Relaxed structures: Cc Cu2SnS3(010) on Fm-3m GeTe(110)

2 cells of Cu2SnS3(010) on 3 of GeTe(110), with [101] along [1-1-2]; the film is strained by −4.6% and −5.0% in the plane and +4.7% along its normal. The learned potential PET-MAD placed the film on the substrate, for up to three pairs of terminations. DFT then relaxed up to 6 Å on each side of the interface, with the rest of the substrate held and the rest of the film rigid, and the same atoms of each slab alone.

The interface (32 Cu, 33 Ge, 48 S, 16 Sn and 33 Te atoms), relaxed in r2SCAN+rVV10:
162
Lattice="4.2036 5.9447 0 -8.4071 5.9447 0 0 0 60.48" pbc="T T F"
Te 0.003 2.885 7.239
Te -4.201 8.83 7.239
Te 0.002 8.83 7.239
Ge 0.003 0.172 7.532
Ge -4.2 6.117 7.532
Ge 0.003 6.117 7.532
Ge -2.098 3.04 9.126
Ge 2.106 3.04 9.126
Ge -2.098 8.985 9.126
Te -6.303 5.878 9.369
Te -2.099 5.878 9.369
Te 2.104 5.878 9.369
Te 0 2.919 11.569
Te -4.204 8.864 11.569
Te 0 8.864 11.569
Ge 0.002 0.193 11.652
Ge -4.202 6.138 11.652
Ge 0.002 6.138 11.652
Ge -2.102 2.972 13.605
Ge 2.102 2.972 13.605
Te -6.305 5.945 13.605
Te -2.102 5.945 13.605
Te 2.102 5.945 13.605
Ge -2.102 8.917 13.605
Ge 0 0 15.707
Te -4.204 2.972 15.707
Te 0 2.972 15.707
Ge -4.204 5.945 15.707
Ge 0 5.945 15.707
Te -4.204 8.917 15.707
Ge -2.102 2.972 17.809
Ge 2.102 2.972 17.809
Te -6.305 5.945 17.809
Te -2.102 5.945 17.809
Te 2.102 5.945 17.809
Ge -2.102 8.917 17.809
Ge 0 0 19.91
Te -4.204 2.972 19.91
Te 0 2.972 19.91
Ge -4.204 5.945 19.91
Ge 0 5.945 19.91
Te -4.204 8.917 19.91
Ge -2.102 2.972 22.012
Ge 2.102 2.972 22.012
Te -6.305 5.945 22.012
Te -2.102 5.945 22.012
Te 2.102 5.945 22.012
Ge -2.102 8.917 22.012
Te -0.049 2.972 24.049
Te -4.199 8.923 23.983
Te -0.011 8.917 24.037
Ge -4.114 11.696 24.207
Ge -4.072 5.721 24.253
Ge 0.033 5.777 24.375
Te -6.226 5.856 26.143
Ge -1.83 2.749 26.287
Te -2.075 5.82 26.256
Te 2.115 5.853 26.334
Ge -6.202 8.667 26.253
Ge -2.02 8.584 26.404
Te 0.213 2.803 28.129
Te -4.292 8.584 28.191
Te -0.008 8.744 28.363
Ge -3.755 11.223 28.453
Ge 0.105 5.6 28.669
Ge -5.955 4.249 29.701
Sn -2.196 6.051 30.781
S 1.31 5.415 30.929
Sn 3.689 6.154 30.983
S -0.947 2.611 31.105
S -4.775 5.704 31.13
S -2.633 8.569 31.259
Cu 1.004 3.382 31.786
Cu -4.936 3.627 31.959
Cu 0.393 6.101 32.894
S -5.795 8.403 33.002
Cu -5.875 6.105 33.09
S 0.641 8.34 33.146
Cu -3.682 9.271 33.125
Cu -1.455 3.276 33.185
S -1.734 5.506 33.192
S -3.852 11.497 33.219
Sn 1.504 3.105 35.011
S 1.453 5.555 35.044
Sn -0.661 8.998 35.039
S -4.818 5.521 35.072
Cu -2.634 6.187 35.145
S -2.959 8.415 35.116
S -0.77 2.467 35.167
Cu 3.628 6.17 35.188
Cu -1.579 3.195 37.098
Cu -3.681 9.14 37.098
S -1.857 5.431 37.155
S -5.864 8.517 37.216
S 0.442 8.517 37.216
S -3.958 11.376 37.155
Sn -5.884 6.064 37.272
Sn 0.421 6.064 37.272
S -0.603 2.436 38.977
S -2.705 8.381 38.977
Cu -2.698 6.143 39.124
Cu 3.607 6.143 39.124
Cu 1.502 3.171 39.153
Cu -0.6 9.115 39.153
S -4.803 5.408 39.304
S 1.503 5.408 39.304
Sn -1.683 3.094 41.01
Sn -3.785 9.039 41.01
S -1.661 5.545 41.063
S -6.061 8.403 41.123
S 0.245 8.403 41.123
S -3.763 11.49 41.063
Cu -5.787 6.166 41.177
Cu 0.519 6.166 41.177
Cu 1.573 3.195 43.101
Cu -0.528 9.14 43.101
S -0.609 2.572 43.219
S -5.009 5.431 43.158
S 1.296 5.431 43.158
S -2.711 8.517 43.219
Sn -2.732 6.064 43.276
Sn 3.574 6.064 43.276
S -5.858 8.381 44.98
S 0.448 8.381 44.98
Cu -5.851 6.143 45.127
Cu 0.454 6.143 45.127
Cu -1.651 3.171 45.156
Cu -3.752 9.115 45.156
S -1.65 5.408 45.307
S -3.752 11.353 45.307
Sn 1.469 3.094 47.013
Sn -0.632 9.039 47.013
S -0.806 2.458 47.126
S -4.814 5.545 47.067
S 1.492 5.545 47.067
S -2.908 8.403 47.126
Cu -2.634 6.166 47.18
Cu 3.671 6.166 47.18
Cu -1.573 3.188 49.131
S -1.87 5.424 49.144
Cu -3.674 9.133 49.131
S -3.972 11.369 49.144
S -5.87 8.521 49.202
S 0.436 8.521 49.202
Sn -5.894 6.057 49.263
Sn 0.411 6.057 49.263
S -0.61 2.442 50.981
S -2.712 8.386 50.981
Cu 1.511 3.124 51.241
S -4.748 5.391 51.248
S 1.557 5.391 51.248
Cu -2.603 6.146 51.206
Cu 3.703 6.146 51.206
Cu -0.591 9.069 51.241
Cu -6.225 6.419 52.525
Cu 0.08 6.419 52.525
Sn -1.565 3.144 53.201
S -1.814 5.585 53.209
S -6.042 8.479 53.199
S 0.263 8.479 53.199
Sn -3.667 9.088 53.201
S -3.916 11.53 53.209

The strained slab of Cc Cu2SnS3(010) alone (32 Cu, 48 S and 16 Sn atoms), relaxed in r2SCAN+rVV10:
96
Lattice="4.2036 5.9447 0 -8.4071 5.9447 0 0 0 35.84" pbc="T T F"
S -0.736 2.761 6.638
S -2.838 8.707 6.637
S -5.057 5.51 6.672
S 1.249 5.51 6.673
Sn -3.135 6.556 7.537
Sn 3.171 6.554 7.536
Cu 1.102 3.514 7.563
Cu -0.999 9.46 7.562
Cu -1.529 3.165 8.744
Cu -5.802 6.147 8.732
Cu 0.503 6.147 8.732
Cu -3.631 9.11 8.744
S -5.836 8.435 8.824
S 0.47 8.435 8.823
S -1.655 5.45 9.061
S -3.756 11.395 9.062
Sn 1.433 3.108 10.822
S -4.843 5.569 10.835
S 1.462 5.569 10.835
Sn -0.668 9.052 10.822
S -0.86 2.507 10.865
S -2.962 8.451 10.865
Cu -2.639 6.194 10.957
Cu 3.666 6.195 10.958
Cu -1.598 3.222 12.877
S -1.875 5.458 12.934
Cu -3.7 9.167 12.877
S -3.977 11.403 12.934
S -5.883 8.544 12.996
S 0.423 8.544 12.996
Sn -5.903 6.091 13.052
Sn 0.402 6.091 13.052
S -0.622 2.463 14.757
S -2.724 8.408 14.757
Cu 1.483 3.197 14.933
Cu -2.717 6.17 14.904
Cu 3.588 6.17 14.904
Cu -0.618 9.142 14.933
S -4.822 5.435 15.084
S 1.484 5.435 15.084
Sn -1.702 3.121 16.79
S -1.68 5.572 16.843
Sn -3.804 9.065 16.79
S -3.781 11.516 16.843
S -6.08 8.429 16.902
S 0.226 8.429 16.902
Cu -5.805 6.193 16.957
Cu 0.5 6.193 16.957
Cu 1.555 3.222 18.881
S -5.028 5.458 18.938
S 1.277 5.458 18.938
Cu -0.547 9.167 18.881
S -0.628 2.599 18.999
S -2.73 8.544 18.999
Sn -2.75 6.091 19.055
Sn 3.555 6.091 19.055
S -5.877 8.408 20.76
S 0.429 8.408 20.76
Cu -1.669 3.197 20.936
Cu -5.87 6.17 20.907
Cu 0.435 6.17 20.907
Cu -3.771 9.142 20.936
S -1.669 5.435 21.087
S -3.771 11.38 21.087
Sn 1.451 3.121 22.793
S -4.832 5.572 22.846
S 1.473 5.572 22.846
Sn -0.651 9.065 22.793
S -0.825 2.485 22.906
S -2.927 8.429 22.906
Cu -2.653 6.193 22.96
Cu 3.653 6.193 22.96
Cu -1.591 3.215 24.91
S -1.889 5.451 24.924
Cu -3.693 9.16 24.91
S -3.991 11.396 24.924
Sn -5.913 6.083 25.043
Sn 0.392 6.083 25.043
S -5.888 8.547 24.982
S 0.417 8.547 24.982
S -0.629 2.468 26.761
S -2.73 8.413 26.761
Cu 1.492 3.151 27.02
S -4.767 5.418 27.028
S 1.538 5.418 27.028
Cu -2.621 6.173 26.986
Cu 3.684 6.173 26.986
Cu -0.609 9.096 27.02
Cu -6.244 6.446 28.305
Cu 0.061 6.446 28.305
Sn -1.584 3.17 28.98
S -1.833 5.612 28.989
S -6.061 8.506 28.979
S 0.244 8.506 28.979
Sn -3.685 9.115 28.98
S -3.935 11.556 28.989

The interface (32 Cu, 33 Ge, 48 S, 16 Sn and 33 Te atoms), relaxed in r2SCAN+rVV10:
162
Lattice="4.2036 5.9447 0 -8.4071 5.9447 0 0 0 61.44" pbc="T T F"
Te 0.003 2.885 6.903
Te -4.201 8.83 6.903
Te 0.002 8.83 6.903
Ge 0.003 0.172 7.196
Ge -4.2 6.117 7.196
Ge 0.003 6.117 7.196
Ge -2.098 3.04 8.79
Ge 2.106 3.04 8.79
Ge -2.098 8.985 8.79
Te -6.303 5.878 9.032
Te -2.099 5.878 9.032
Te 2.104 5.878 9.032
Te 0 2.919 11.233
Te -4.204 8.864 11.233
Te 0 8.864 11.233
Ge 0.002 0.193 11.316
Ge -4.202 6.138 11.316
Ge 0.002 6.138 11.316
Ge -2.102 2.972 13.269
Ge 2.102 2.972 13.269
Te -6.305 5.945 13.269
Te -2.102 5.945 13.269
Te 2.102 5.945 13.269
Ge -2.102 8.917 13.269
Ge 0 0 15.371
Te -4.204 2.972 15.371
Te 0 2.972 15.371
Ge -4.204 5.945 15.371
Ge 0 5.945 15.371
Te -4.204 8.917 15.371
Ge -2.102 2.972 17.472
Ge 2.102 2.972 17.472
Te -6.305 5.945 17.472
Te -2.102 5.945 17.472
Te 2.102 5.945 17.472
Ge -2.102 8.917 17.472
Ge 0 0 19.574
Te -4.204 2.972 19.574
Te 0 2.972 19.574
Ge -4.204 5.945 19.574
Ge 0 5.945 19.574
Te -4.204 8.917 19.574
Ge -2.102 2.972 21.676
Ge 2.102 2.972 21.676
Te -6.305 5.945 21.676
Te -2.102 5.945 21.676
Te 2.102 5.945 21.676
Ge -2.102 8.917 21.676
Te -4.164 2.977 23.748
Te -0.004 2.982 23.696
Te -4.199 8.934 23.717
Ge -4.181 11.717 23.678
Ge -4.077 5.767 23.833
Ge -0.049 5.774 23.903
Te -6.255 5.929 25.804
Te -2.091 5.889 25.861
Te 1.99 5.941 25.88
Ge -2.239 2.832 26.044
Ge -2.202 8.666 26.022
Ge -6.322 8.761 26.108
Ge -4.003 11.568 27.917
Ge -4.542 5.67 28.042
Te -4.243 8.832 28.005
Te -0.044 8.871 27.958
Te 0.098 2.891 28.124
Ge 0.253 5.621 28.054
S -6.426 5.667 29.443
S 2.266 6.002 29.569
Cu -6.418 7.896 29.705
Cu 1.288 7.916 30.009
Sn -3.876 5.396 31.408
S -5.702 8.634 31.707
S -1.323 5.822 31.818
S -3.571 2.948 31.855
Sn 2.362 5.078 31.862
S -7.922 5.819 32.127
Cu -1.229 7.949 32.524
Cu 0.833 2.039 32.595
Cu -4.975 7.999 33.808
Cu -2.854 2.187 33.85
Sn -0.784 5.054 34.045
S -4.645 5.758 33.957
S -2.744 8.533 33.998
S -0.642 2.681 34.066
S 1.533 5.876 34.105
Sn -6.928 4.962 34.163
S -3.804 2.85 35.81
S -5.88 8.776 35.777
Cu 0.4 2.103 35.947
Cu -1.702 8.048 35.947
Cu -3.803 5.072 35.976
Cu 2.502 5.072 35.976
S -7.999 5.818 36.127
S -1.694 5.818 36.127
Sn -2.813 2.043 37.833
Sn -4.915 7.988 37.833
S -0.51 2.882 37.887
S -4.756 5.631 37.946
S 1.549 5.631 37.946
S -2.612 8.826 37.887
Cu -6.956 5.144 38
Cu -0.651 5.144 38
Cu -3.803 5.148 39.924
Cu 2.502 5.148 39.924
S -3.663 2.882 40.042
S -7.908 5.632 39.981
S -1.603 5.632 39.981
S -5.765 8.827 40.042
Sn 0.336 2.045 40.099
Sn -1.766 7.99 40.099
S -4.845 5.815 41.804
S 1.461 5.815 41.804
Cu -2.752 2.1 41.979
Cu -6.957 5.075 41.951
Cu -0.651 5.075 41.951
Cu -4.854 8.045 41.979
S -0.643 2.846 42.13
S -2.744 8.791 42.13
Sn -3.864 5.016 43.836
Sn 2.441 5.016 43.836
S -3.705 2.658 43.949
S -7.866 5.854 43.89
S -1.561 5.854 43.89
S -5.807 8.603 43.949
Cu 0.4 2.171 44.004
Cu -1.702 8.116 44.004
Cu -2.752 2.175 45.927
Cu -4.854 8.12 45.927
S -0.552 2.659 45.984
S -4.714 5.855 46.046
S 1.591 5.855 46.046
S -2.654 8.604 45.984
Sn -7.02 5.018 46.102
Sn -0.715 5.018 46.102
S -3.794 2.842 47.807
S -5.895 8.787 47.807
Cu 0.4 2.103 47.954
Cu -3.803 5.072 47.982
Cu 2.502 5.072 47.982
Cu -1.702 8.048 47.954
S -7.999 5.818 48.134
S -1.694 5.818 48.134
Sn -2.773 2.06 49.84
Sn -4.875 8.005 49.84
S -4.878 5.629 49.853
S 1.427 5.629 49.853
S -0.445 2.818 49.976
Cu -7.065 5.057 50.012
Cu -0.759 5.057 50.012
S -2.547 8.763 49.976
Cu -3.553 4.862 51.374
Cu 2.752 4.862 51.374
S -7.942 5.736 51.978
S -1.636 5.736 51.978
S -3.475 2.771 52.087
S -5.577 8.716 52.087
Sn 0.457 2.183 52.327
Sn -1.645 8.127 52.327
Cu -0.768 4.485 53.448
Cu -2.87 10.43 53.448
S -0.112 2.813 54.524
S -2.214 8.758 54.524

The strained slab of Cc Cu2SnS3(010) alone (32 Cu, 48 S and 16 Sn atoms), relaxed in r2SCAN+rVV10:
96
Lattice="4.2036 5.9447 0 -8.4071 5.9447 0 0 0 38.4" pbc="T T F"
S -4.356 5.767 6.631
S 1.944 5.761 6.633
Cu -5.024 7.434 7.712
Cu 1.28 7.432 7.711
Sn -3.791 5.17 8.839
Sn 2.513 5.168 8.84
S -7.712 5.745 9.089
S -1.406 5.746 9.09
S -3.75 2.773 9.182
S -5.853 8.716 9.185
Cu 0.656 1.892 9.811
Cu -1.443 7.839 9.812
Cu -2.898 2.065 11.151
S -4.66 5.772 11.177
S 1.645 5.773 11.178
Cu -4.998 8.008 11.154
S -0.707 2.63 11.307
Sn -6.99 5.008 11.326
Sn -0.684 5.007 11.326
S -2.808 8.575 11.307
S -3.817 2.835 13.044
S -5.919 8.78 13.044
Cu 0.399 2.089 13.17
Cu -3.803 5.059 13.199
Cu 2.502 5.059 13.199
Cu -1.703 8.034 13.17
S -7.999 5.805 13.35
S -1.694 5.805 13.35
Sn -2.814 2.03 15.056
S -0.511 2.868 15.11
Sn -4.916 7.975 15.056
S -2.612 8.813 15.11
Cu -6.957 5.13 15.223
Cu -0.651 5.13 15.223
S -4.757 5.617 15.169
S 1.549 5.617 15.169
Cu -3.804 5.134 17.147
Cu 2.501 5.134 17.147
S -7.909 5.618 17.204
S -1.603 5.618 17.204
Sn 0.336 2.032 17.322
S -3.664 2.869 17.265
Sn -1.766 7.976 17.322
S -5.765 8.813 17.265
S -4.845 5.801 19.027
S 1.46 5.801 19.027
Cu -2.752 2.086 19.202
Cu -6.957 5.062 19.174
Cu -0.652 5.062 19.174
Cu -4.854 8.031 19.202
S -0.643 2.833 19.353
S -2.745 8.777 19.353
Sn -3.865 5.002 21.059
Sn 2.441 5.002 21.059
S -7.867 5.841 21.113
S -1.562 5.841 21.113
Cu 0.4 2.158 21.227
S -3.706 2.645 21.172
Cu -1.702 8.103 21.227
S -5.808 8.589 21.172
Cu -2.753 2.162 23.15
S -0.552 2.646 23.207
Cu -4.855 8.107 23.15
S -2.654 8.591 23.207
Sn -7.021 5.004 23.325
Sn -0.715 5.004 23.325
S -4.715 5.841 23.269
S 1.591 5.841 23.269
S -3.794 2.829 25.03
S -5.896 8.774 25.03
Cu 0.399 2.089 25.177
Cu -3.803 5.059 25.205
Cu 2.502 5.059 25.205
Cu -1.703 8.034 25.177
S -7.999 5.805 25.357
S -1.694 5.805 25.357
Sn -2.773 2.046 27.063
S -4.878 5.615 27.076
S 1.427 5.615 27.076
Sn -4.875 7.991 27.063
S -0.446 2.805 27.199
Cu -7.065 5.044 27.235
Cu -0.76 5.044 27.235
S -2.547 8.749 27.199
Cu -3.554 4.849 28.597
Cu 2.752 4.849 28.597
S -7.942 5.722 29.201
S -1.637 5.722 29.201
S -3.475 2.758 29.31
S -5.577 8.702 29.31
Sn 0.456 2.169 29.55
Sn -1.646 8.114 29.55
Cu -0.768 4.472 30.671
Cu -2.87 10.416 30.671
S -0.112 2.8 31.747
S -2.214 8.744 31.747
